Relaxed structures from a DFT study of these cases:
- tricarbonyl(trimethylenemethane)ruthenium adsorbed on a full inhibitor layer of trimethylamine (bound by NMe3 → C3H8N* + ½ H2; 3.2 per nm²) on bare Ru(0001)
- the reaction Ru(tmm)(CO)3 → C7H5O3Ru* + H* (by C-H scission; Ru(tmm)(CO)3 = tricarbonyl(trimethylenemethane)ruthenium) at a full inhibitor layer of trimethylamine (bound by NMe3 → C3H8N* + ½ H2; 3.2 per nm²) on bare Ru(0001)
- the reaction Ru(tmm)(CO)3 → Ru(tmm)(CO)2* + CO* (Ru(tmm)(CO)3 = tricarbonyl(trimethylenemethane)ruthenium) at a full inhibitor layer of trimethylamine (bound by NMe3 → C3H8N* + ½ H2; 3.2 per nm²) on bare Ru(0001)
- tricarbonyl(trimethylenemethane)ruthenium adsorbed on a full inhibitor layer of trimethylamine (bound by NMe3 → C3H8N* + ½ H2; 3.2 per nm²), less one molecule per cell, on bare Ru(0001)
- the reaction Ru(tmm)(CO)3 → C7H5O3Ru* + H* (by C-H scission; Ru(tmm)(CO)3 = tricarbonyl(trimethylenemethane)ruthenium) at a full inhibitor layer of trimethylamine (bound by NMe3 → C3H8N* + ½ H2; 3.2 per nm²), less one molecule per cell, on bare Ru(0001)
- the reaction Ru(tmm)(CO)3 → Ru(tmm)(CO)3* (between the inhibitors; Ru(tmm)(CO)3 = tricarbonyl(trimethylenemethane)ruthenium) at a full inhibitor layer of trimethylamine (bound by NMe3 → C3H8N* + ½ H2; 3.2 per nm²), less one molecule per cell, on bare Ru(0001)
- the reaction Ru(tmm)(CO)3 → Ru(tmm)(CO)2* + CO* (Ru(tmm)(CO)3 = tricarbonyl(trimethylenemethane)ruthenium) at a full inhibitor layer of trimethylamine (bound by NMe3 → C3H8N* + ½ H2; 3.2 per nm²), less one molecule per cell, on bare Ru(0001)

They can include metastable forms and reference structures, such as a clean host or a free molecule. Learned potentials proposed many of the starting structures, and made any amorphous part.

A slab (C19H38N4O3Ru101), relaxed in r2SCAN+rVV10 with the first 50 atoms held:
165
Lattice="13.485 0 0 -6.7425 11.6784 0 0 0 27.5" pbc="T T F"
Ru 0 1.557 6
Ru 2.697 1.557 6
Ru 5.394 1.557 6
Ru 8.091 1.557 6
Ru 10.788 1.557 6
Ru -1.349 3.893 6
Ru 1.348 3.893 6
Ru 4.045 3.893 6
Ru 6.742 3.893 6
Ru 9.439 3.893 6
Ru -2.697 6.229 6
Ru 0 6.229 6
Ru 2.697 6.229 6
Ru 5.394 6.229 6
Ru 8.091 6.229 6
Ru -4.046 8.564 6
Ru -1.349 8.564 6
Ru 1.348 8.564 6
Ru 4.045 8.564 6
Ru 6.742 8.564 6
Ru -5.394 10.9 6
Ru -2.697 10.9 6
Ru 0 10.9 6
Ru 2.697 10.9 6
Ru 5.394 10.9 6
Ru 1.348 0.779 8.126
Ru 4.045 0.779 8.126
Ru 6.742 0.779 8.126
Ru 9.439 0.779 8.126
Ru 12.136 0.779 8.126
Ru 0 3.114 8.126
Ru 2.697 3.114 8.126
Ru 5.394 3.114 8.126
Ru 8.091 3.114 8.126
Ru 10.788 3.114 8.126
Ru -1.349 5.45 8.126
Ru 1.348 5.45 8.126
Ru 4.045 5.45 8.126
Ru 6.742 5.45 8.126
Ru 9.439 5.45 8.126
Ru -2.697 7.786 8.126
Ru 0 7.786 8.126
Ru 2.697 7.786 8.126
Ru 5.394 7.786 8.126
Ru 8.091 7.786 8.126
Ru -4.046 10.121 8.126
Ru -1.349 10.121 8.126
Ru 1.348 10.121 8.126
Ru 4.045 10.121 8.126
Ru 6.742 10.121 8.126
Ru 5.406 1.549 10.226
Ru 2.694 1.565 10.227
Ru 8.098 1.566 10.239
Ru -1.351 3.882 10.25
Ru 1.361 3.871 10.249
Ru 4.04 3.882 10.244
Ru 6.757 3.894 10.225
Ru 9.444 3.889 10.241
Ru -0.015 6.245 10.24
Ru 2.711 6.23 10.241
Ru 8.095 6.22 10.238
Ru -4.044 8.564 10.247
Ru -1.343 8.57 10.227
Ru 4.047 8.561 10.21
Ru -5.401 10.897 10.249
Ru 0.005 1.553 10.255
Ru 10.782 1.552 10.262
Ru -2.691 6.238 10.257
Ru 5.39 6.235 10.271
Ru 1.349 8.547 10.259
Ru 6.723 8.556 10.284
Ru -2.705 10.878 10.255
Ru -0.005 10.886 10.259
Ru 2.703 10.903 10.262
Ru 5.389 10.895 10.262
Ru 4.039 0.747 12.263
Ru 1.296 0.756 12.324
Ru 6.763 0.773 12.301
Ru 12.159 0.796 12.303
Ru -0.02 3.122 12.313
Ru 8.062 3.08 12.329
Ru 10.793 3.12 12.275
Ru 5.367 3.154 12.285
Ru -1.372 5.437 12.273
Ru 4.055 5.401 12.304
Ru 6.747 5.449 12.269
Ru 9.453 5.418 12.345
Ru 1.32 5.477 12.33
Ru 5.363 7.758 12.337
Ru 8.102 7.775 12.3
Ru 1.324 10.121 12.276
Ru 4.009 10.1 12.308
Ru -4.049 10.155 12.277
Ru -1.359 10.151 12.341
Ru 9.428 0.775 12.358
Ru 2.725 3.057 12.363
Ru 2.644 7.745 12.412
Ru -2.79 7.788 12.444
Ru 0.017 7.792 12.438
Ru 6.752 10.117 12.354
C -1.372 8.553 13.775
C 3.84 8.528 13.999
H 4.594 1.045 14.144
C 7.779 2.024 14.147
C 0.744 4.769 14.095
H 3.931 9.671 14.138
C 0.253 0.484 14.152
H 12.648 0.832 14.2
H 6.93 1.257 14.197
C 4.712 3.653 14.238
C -4.024 7.39 14.16
H 8.343 7.678 14.179
H 4.889 8.108 14.21
H 4.407 4.717 14.368
N 8.996 1.264 14.521
H 10.211 2.977 14.471
O 0.18 3.754 14.493
N 9.489 5.951 14.51
H -4.418 10.455 14.502
N 3.514 2.852 14.579
Ru 1.402 6.623 14.623
N 6.962 10.743 14.58
H -1.902 6.027 14.698
H 7.407 5.763 14.773
H 1.313 9.423 14.828
H 0.694 1.135 14.926
C 3.898 1.479 14.903
O -1.403 8.847 14.944
H 3.018 0.861 15.038
H 7.471 2.706 14.958
H 5.51 3.503 14.99
H -3.632 8 14.984
C 9.989 2.136 15.144
C 2.984 8.066 15.12
H 1.109 11.286 15.075
C -5.258 10.351 15.206
H 4.966 10.893 15.196
H 10.906 1.583 15.343
C 8.331 5.566 15.329
C -2.766 5.679 15.27
C 1.721 8.637 15.448
C 8.67 0.199 15.477
H -2.661 4.617 15.473
H 4.122 6.273 15.53
H -5.323 9.318 15.538
H 2.557 4.409 15.635
H 8.385 4.504 15.559
C 5.913 10.529 15.588
H 2.792 11.233 15.637
H 4.508 1.458 15.821
C 2.848 3.374 15.786
C 3.234 6.834 15.809
H 5.826 9.467 15.824
H 1.957 2.785 16.003
H 9.597 2.546 16.088
C 0.363 6.31 16.133
H -5.049 10.992 16.076
H -2.785 6.233 16.216
H 8.324 6.143 16.264
H 8.358 0.639 16.435
H 1.408 8.651 16.486
H 6.158 11.085 16.504
H 3.545 3.31 16.633
H 2.983 6.784 16.864
O -0.273 6.107 17.077

A slab (C12H32N4Ru100), relaxed in r2SCAN+rVV10 with the first 50 atoms held:
148
Lattice="13.485 0 0 -6.7425 11.6784 0 0 0 25" pbc="T T F"
Ru 0 1.557 6
Ru 2.697 1.557 6
Ru 5.394 1.557 6
Ru 8.091 1.557 6
Ru 10.788 1.557 6
Ru -1.349 3.893 6
Ru 1.348 3.893 6
Ru 4.045 3.893 6
Ru 6.742 3.893 6
Ru 9.439 3.893 6
Ru -2.697 6.229 6
Ru 0 6.229 6
Ru 2.697 6.229 6
Ru 5.394 6.229 6
Ru 8.091 6.229 6
Ru -4.046 8.564 6
Ru -1.349 8.564 6
Ru 1.348 8.564 6
Ru 4.045 8.564 6
Ru 6.742 8.564 6
Ru -5.394 10.9 6
Ru -2.697 10.9 6
Ru 0 10.9 6
Ru 2.697 10.9 6
Ru 5.394 10.9 6
Ru 1.348 0.779 8.126
Ru 4.045 0.779 8.126
Ru 6.742 0.779 8.126
Ru 9.439 0.779 8.126
Ru 12.136 0.779 8.126
Ru 0 3.114 8.126
Ru 2.697 3.114 8.126
Ru 5.394 3.114 8.126
Ru 8.091 3.114 8.126
Ru 10.788 3.114 8.126
Ru -1.349 5.45 8.126
Ru 1.348 5.45 8.126
Ru 4.045 5.45 8.126
Ru 6.742 5.45 8.126
Ru 9.439 5.45 8.126
Ru -2.697 7.786 8.126
Ru 0 7.786 8.126
Ru 2.697 7.786 8.126
Ru 5.394 7.786 8.126
Ru 8.091 7.786 8.126
Ru -4.046 10.121 8.126
Ru -1.349 10.121 8.126
Ru 1.348 10.121 8.126
Ru 4.045 10.121 8.126
Ru 6.742 10.121 8.126
Ru -0.01 1.557 10.244
Ru 5.382 1.553 10.244
Ru 8.098 1.564 10.242
Ru 10.782 1.555 10.24
Ru 1.351 3.883 10.245
Ru 6.749 3.899 10.247
Ru 9.437 3.885 10.25
Ru -2.696 6.219 10.246
Ru 2.707 6.226 10.245
Ru 5.399 6.238 10.231
Ru -4.057 8.563 10.244
Ru 6.74 8.558 10.242
Ru -5.397 10.883 10.248
Ru 5.394 10.905 10.243
Ru 2.705 1.556 10.265
Ru -1.35 3.89 10.255
Ru 4.039 3.902 10.251
Ru -0.008 6.234 10.26
Ru 8.093 6.229 10.252
Ru -1.334 8.565 10.261
Ru 1.345 8.557 10.257
Ru 4.053 8.553 10.254
Ru -2.695 10.898 10.251
Ru -0.007 10.897 10.255
Ru 2.701 10.905 10.254
Ru 4.053 0.739 12.297
Ru 1.336 0.783 12.304
Ru 6.731 0.788 12.31
Ru 2.722 3.1 12.341
Ru 5.39 3.136 12.268
Ru 10.833 3.11 12.288
Ru -0.044 3.151 12.288
Ru -1.33 5.425 12.29
Ru 9.439 5.41 12.344
Ru 1.362 5.479 12.32
Ru 6.704 5.45 12.286
Ru 5.388 7.749 12.294
Ru -2.711 7.813 12.31
Ru 0.011 7.799 12.307
Ru 2.711 7.83 12.301
Ru -1.35 10.124 12.308
Ru 1.345 10.072 12.291
Ru 4.029 10.094 12.281
Ru 6.732 10.086 12.338
Ru -4.008 10.153 12.286
Ru 9.453 0.754 12.351
Ru 12.213 0.774 12.355
Ru 8.071 3.057 12.363
Ru 3.996 5.463 12.374
Ru 8.159 7.758 12.364
C -0.154 0.396 14.144
C 7.736 1.887 14.138
C -4.138 7.395 14.132
H 0.947 0.709 14.2
H 6.848 1.149 14.186
C 2.868 5.071 14.166
H -3.053 7.773 14.201
H 1.787 5.419 14.264
N 8.931 1.079 14.504
N 2.862 3.619 14.491
N 9.403 5.957 14.502
H 4.501 10.58 14.535
N 6.595 10.631 14.499
H 10.153 2.772 14.647
H 4.965 3.592 14.56
H 7.309 5.86 14.682
H -1.995 5.934 14.78
H 1.112 10.966 14.783
H 0.796 3.481 14.862
H -4.585 7.982 14.944
H -4.827 10.477 14.894
H -0.569 1.005 14.967
H 7.444 2.552 14.969
H 3.358 5.66 14.958
C 4.112 3.22 15.147
C 9.893 1.893 15.248
H 4.16 2.133 15.216
C 5.345 10.246 15.153
C 8.201 5.575 15.251
C -2.901 5.657 15.327
H 5.299 9.162 15.261
C 1.822 11.594 15.33
H 10.795 1.314 15.439
C 1.739 3.247 15.364
H 8.2 4.498 15.411
C -5.78 10.298 15.401
H 1.783 2.177 15.569
H 10.62 4.593 15.55
H 2.708 11.005 15.558
H 7.632 9.248 15.681
H 5.267 10.73 16.14
H 9.453 2.222 16.202
H 4.172 3.668 16.15
H 8.184 6.094 16.221
H 8.1 0.257 16.266
H 1.798 3.803 16.31
H -2.947 6.23 16.265
H -5.837 10.917 16.308

A slab (C19H38N4O3Ru101), relaxed in r2SCAN+rVV10 with the first 50 atoms held:
165
Lattice="13.485 0 0 -6.7425 11.6784 0 0 0 27.5" pbc="T T F"
Ru 0 1.557 6
Ru 2.697 1.557 6
Ru 5.394 1.557 6
Ru 8.091 1.557 6
Ru 10.788 1.557 6
Ru -1.349 3.893 6
Ru 1.348 3.893 6
Ru 4.045 3.893 6
Ru 6.742 3.893 6
Ru 9.439 3.893 6
Ru -2.697 6.229 6
Ru 0 6.229 6
Ru 2.697 6.229 6
Ru 5.394 6.229 6
Ru 8.091 6.229 6
Ru -4.046 8.564 6
Ru -1.349 8.564 6
Ru 1.348 8.564 6
Ru 4.045 8.564 6
Ru 6.742 8.564 6
Ru -5.394 10.9 6
Ru -2.697 10.9 6
Ru 0 10.9 6
Ru 2.697 10.9 6
Ru 5.394 10.9 6
Ru 1.348 0.779 8.126
Ru 4.045 0.779 8.126
Ru 6.742 0.779 8.126
Ru 9.439 0.779 8.126
Ru 12.136 0.779 8.126
Ru 0 3.114 8.126
Ru 2.697 3.114 8.126
Ru 5.394 3.114 8.126
Ru 8.091 3.114 8.126
Ru 10.788 3.114 8.126
Ru -1.349 5.45 8.126
Ru 1.348 5.45 8.126
Ru 4.045 5.45 8.126
Ru 6.742 5.45 8.126
Ru 9.439 5.45 8.126
Ru -2.697 7.786 8.126
Ru 0 7.786 8.126
Ru 2.697 7.786 8.126
Ru 5.394 7.786 8.126
Ru 8.091 7.786 8.126
Ru -4.046 10.121 8.126
Ru -1.349 10.121 8.126
Ru 1.348 10.121 8.126
Ru 4.045 10.121 8.126
Ru 6.742 10.121 8.126
Ru 5.382 1.555 10.247
Ru 8.101 1.563 10.231
Ru 10.786 1.565 10.238
Ru 1.344 3.883 10.241
Ru 4.042 3.902 10.234
Ru 6.736 3.884 10.241
Ru 5.387 6.239 10.225
Ru -4.049 8.558 10.221
Ru -1.346 8.562 10.249
Ru 1.345 8.563 10.243
Ru 4.052 8.558 10.25
Ru 6.747 8.568 10.243
Ru -2.71 10.896 10.248
Ru 0.007 10.883 10.226
Ru 5.398 10.904 10.237
Ru -0.005 1.551 10.25
Ru 2.701 1.555 10.269
Ru -1.349 3.886 10.255
Ru 9.431 3.904 10.264
Ru -2.711 6.204 10.263
Ru -0.011 6.245 10.279
Ru 2.696 6.219 10.25
Ru 8.095 6.233 10.252
Ru -5.396 10.892 10.255
Ru 2.702 10.897 10.255
Ru 1.341 0.815 12.273
Ru 4.043 0.789 12.324
Ru 6.783 0.776 12.287
Ru 9.469 0.784 12.333
Ru 12.174 0.758 12.347
Ru 8.045 3.046 12.323
Ru -0.015 3.1 12.275
Ru 2.698 3.111 12.337
Ru 5.373 3.115 12.259
Ru 10.817 3.113 12.285
Ru -1.34 5.415 12.332
Ru 1.371 5.427 12.298
Ru 6.696 5.423 12.268
Ru -2.674 7.774 12.331
Ru 2.763 7.779 12.333
Ru 5.364 7.762 12.266
Ru 8.103 7.784 12.326
Ru -1.312 10.136 12.321
Ru 1.364 10.125 12.349
Ru 4.055 10.115 12.264
Ru 3.976 5.471 12.361
Ru 9.342 5.454 12.404
Ru -4.061 10.065 12.367
Ru 6.731 10.123 12.363
Ru -0.013 7.824 12.5
C 1.431 8.543 13.756
C -2.693 10.667 13.793
C -1.532 7.085 13.975
C 7.734 1.855 14.113
H 7.003 0.954 14.151
C 2.822 5.082 14.157
H 1.736 5.412 14.259
H 6.527 5.561 14.256
O 3.895 0.103 14.39
C 12.65 0.286 14.365
O -1.358 5.918 14.418
C 8.298 7.396 14.389
N 9.056 1.282 14.476
H 9.924 3.201 14.454
N 2.851 3.633 14.478
H 4.954 3.616 14.508
N 6.402 10.568 14.519
N 8.609 5.965 14.615
Ru -1.667 8.94 14.631
H 4.412 9.831 14.568
H -0.076 0.965 14.761
H -4.35 7.986 14.756
H 0.789 3.475 14.867
H 3.295 5.69 14.944
H 7.389 7.65 14.948
O 1.837 8.481 14.894
H 1.632 11.035 14.915
H 11.752 0.402 14.975
H 7.318 2.416 14.966
H 7.489 4.215 14.988
C 7.358 5.288 14.953
H -5.118 11.173 14.958
C 9.866 2.323 15.116
C 4.115 3.265 15.13
H 5.644 8.676 15.089
C 5.357 9.728 15.121
H 10.866 1.961 15.335
H 4.17 2.185 15.25
C 1.738 3.211 15.343
C 8.937 0.149 15.401
C -5.898 10.549 15.392
H 1.789 2.129 15.478
H 7.967 9.537 15.49
H -3.104 6.429 15.629
H 3.183 11.447 15.652
C 9.502 5.819 15.778
H 9.808 4.782 15.899
H 6.987 5.656 15.924
H -1.05 11.314 16.025
H 9.382 2.634 16.054
H 4.19 3.764 16.107
H 0.398 10.158 16.129
C -0.67 10.3 16.089
H 5.18 10.034 16.162
H 8.426 0.466 16.32
H 1.805 3.71 16.318
H 0.154 7.849 16.42
C -2.881 9.339 16.444
H -3.354 10.314 16.416
H -6.168 10.936 16.385
C -0.922 7.97 16.466
H 8.974 6.15 16.683
C -1.471 9.273 16.66
H -1.494 7.1 16.765
H -3.498 8.517 16.787

A slab (C19H38N4O3Ru101), relaxed in r2SCAN+rVV10 with the first 50 atoms held:
165
Lattice="13.485 0 0 -6.7425 11.6784 0 0 0 27.5" pbc="T T F"
Ru 0 1.557 6
Ru 2.697 1.557 6
Ru 5.394 1.557 6
Ru 8.091 1.557 6
Ru 10.788 1.557 6
Ru -1.349 3.893 6
Ru 1.348 3.893 6
Ru 4.045 3.893 6
Ru 6.742 3.893 6
Ru 9.439 3.893 6
Ru -2.697 6.229 6
Ru 0 6.229 6
Ru 2.697 6.229 6
Ru 5.394 6.229 6
Ru 8.091 6.229 6
Ru -4.046 8.564 6
Ru -1.349 8.564 6
Ru 1.348 8.564 6
Ru 4.045 8.564 6
Ru 6.742 8.564 6
Ru -5.394 10.9 6
Ru -2.697 10.9 6
Ru 0 10.9 6
Ru 2.697 10.9 6
Ru 5.394 10.9 6
Ru 1.348 0.779 8.126
Ru 4.045 0.779 8.126
Ru 6.742 0.779 8.126
Ru 9.439 0.779 8.126
Ru 12.136 0.779 8.126
Ru 0 3.114 8.126
Ru 2.697 3.114 8.126
Ru 5.394 3.114 8.126
Ru 8.091 3.114 8.126
Ru 10.788 3.114 8.126
Ru -1.349 5.45 8.126
Ru 1.348 5.45 8.126
Ru 4.045 5.45 8.126
Ru 6.742 5.45 8.126
Ru 9.439 5.45 8.126
Ru -2.697 7.786 8.126
Ru 0 7.786 8.126
Ru 2.697 7.786 8.126
Ru 5.394 7.786 8.126
Ru 8.091 7.786 8.126
Ru -4.046 10.121 8.126
Ru -1.349 10.121 8.126
Ru 1.348 10.121 8.126
Ru 4.045 10.121 8.126
Ru 6.742 10.121 8.126
Ru 2.691 1.566 10.229
Ru 5.405 1.553 10.229
Ru 8.099 1.571 10.241
Ru 1.359 3.868 10.249
Ru 4.038 3.879 10.248
Ru 6.758 3.893 10.225
Ru 9.444 3.892 10.242
Ru -0.018 6.244 10.236
Ru 2.718 6.224 10.227
Ru 8.093 6.217 10.247
Ru -1.343 8.572 10.227
Ru 1.342 8.557 10.249
Ru 4.058 8.561 10.194
Ru -5.395 10.902 10.246
Ru 0.007 1.557 10.26
Ru 10.783 1.553 10.259
Ru -1.349 3.882 10.251
Ru -2.692 6.242 10.259
Ru 5.391 6.238 10.278
Ru -4.043 8.56 10.256
Ru 6.723 8.553 10.29
Ru -2.704 10.874 10.253
Ru -0.007 10.889 10.256
Ru 2.705 10.906 10.262
Ru 5.395 10.893 10.258
Ru 4.04 0.743 12.263
Ru 1.29 0.754 12.328
Ru 6.763 0.777 12.299
Ru 12.159 0.796 12.303
Ru -0.018 3.123 12.322
Ru 5.367 3.15 12.288
Ru 8.072 3.082 12.335
Ru 10.796 3.116 12.274
Ru -1.369 5.434 12.269
Ru 4.029 5.406 12.297
Ru 6.73 5.447 12.29
Ru 1.32 5.471 12.319
Ru 2.628 7.745 12.34
Ru 8.112 7.78 12.325
Ru -4.054 10.149 12.279
Ru -1.353 10.148 12.343
Ru 1.323 10.129 12.273
Ru 4.015 10.103 12.313
Ru 6.763 10.127 12.349
Ru 9.426 0.777 12.351
Ru 2.734 3.061 12.373
Ru 9.466 5.418 12.353
Ru -2.775 7.792 12.446
Ru 0.037 7.784 12.432
Ru 5.363 7.756 12.435
H 6.584 6.951 13.44
C 3.93 8.493 13.756
C -1.311 8.57 13.775
H 3.937 9.695 14.002
H 4.557 0.917 14.135
C 0.845 4.783 14.11
C 0.24 0.458 14.159
H 12.636 0.802 14.209
H 6.938 1.275 14.211
C 7.804 2.017 14.151
C -3.911 7.371 14.212
C 4.79 3.485 14.298
H 8.476 7.654 14.257
N 9.007 1.233 14.516
H 10.24 2.931 14.505
O 0.245 3.793 14.516
H 4.585 4.543 14.503
N 9.624 5.926 14.529
H -4.426 10.405 14.5
N 3.534 2.758 14.589
H -1.752 6.008 14.59
Ru 1.624 6.598 14.608
N 6.951 10.707 14.556
H 2.925 0.776 14.946
H 0.679 1.095 14.946
C 3.835 1.358 14.872
H 7.569 5.71 14.941
H 7.527 2.717 14.957
H 5.578 3.183 15.01
H -3.484 7.968 15.029
C 3.278 8.01 14.983
O -1.315 8.833 14.951
H 1.582 9.37 14.955
H 1.118 11.237 15.015
C 10.009 2.08 15.16
C -2.583 5.635 15.2
H 4.442 6.216 15.212
C -5.278 10.304 15.192
H 4.948 10.836 15.155
H 10.919 1.512 15.347
C 8.661 0.156 15.45
H -2.462 4.568 15.363
C 8.529 5.527 15.427
C 2.059 8.565 15.491
H 8.132 9.268 15.513
C 5.886 10.438 15.536
C 3.584 6.752 15.601
H 2.786 11.2 15.63
H 2.663 4.342 15.677
H 8.611 4.465 15.65
H 5.783 9.362 15.683
H 4.406 1.269 15.81
C 2.89 3.287 15.806
H 1.965 2.746 16.002
H 9.621 2.471 16.113
H -5.077 10.936 16.07
H -2.538 6.162 16.161
C 0.653 6.289 16.167
H 8.313 0.583 16.401
H 8.588 6.1 16.362
H 6.126 10.926 16.49
H 1.88 8.538 16.561
H 3.577 3.162 16.654
H 3.439 6.67 16.673
O 0.021 6.092 17.115
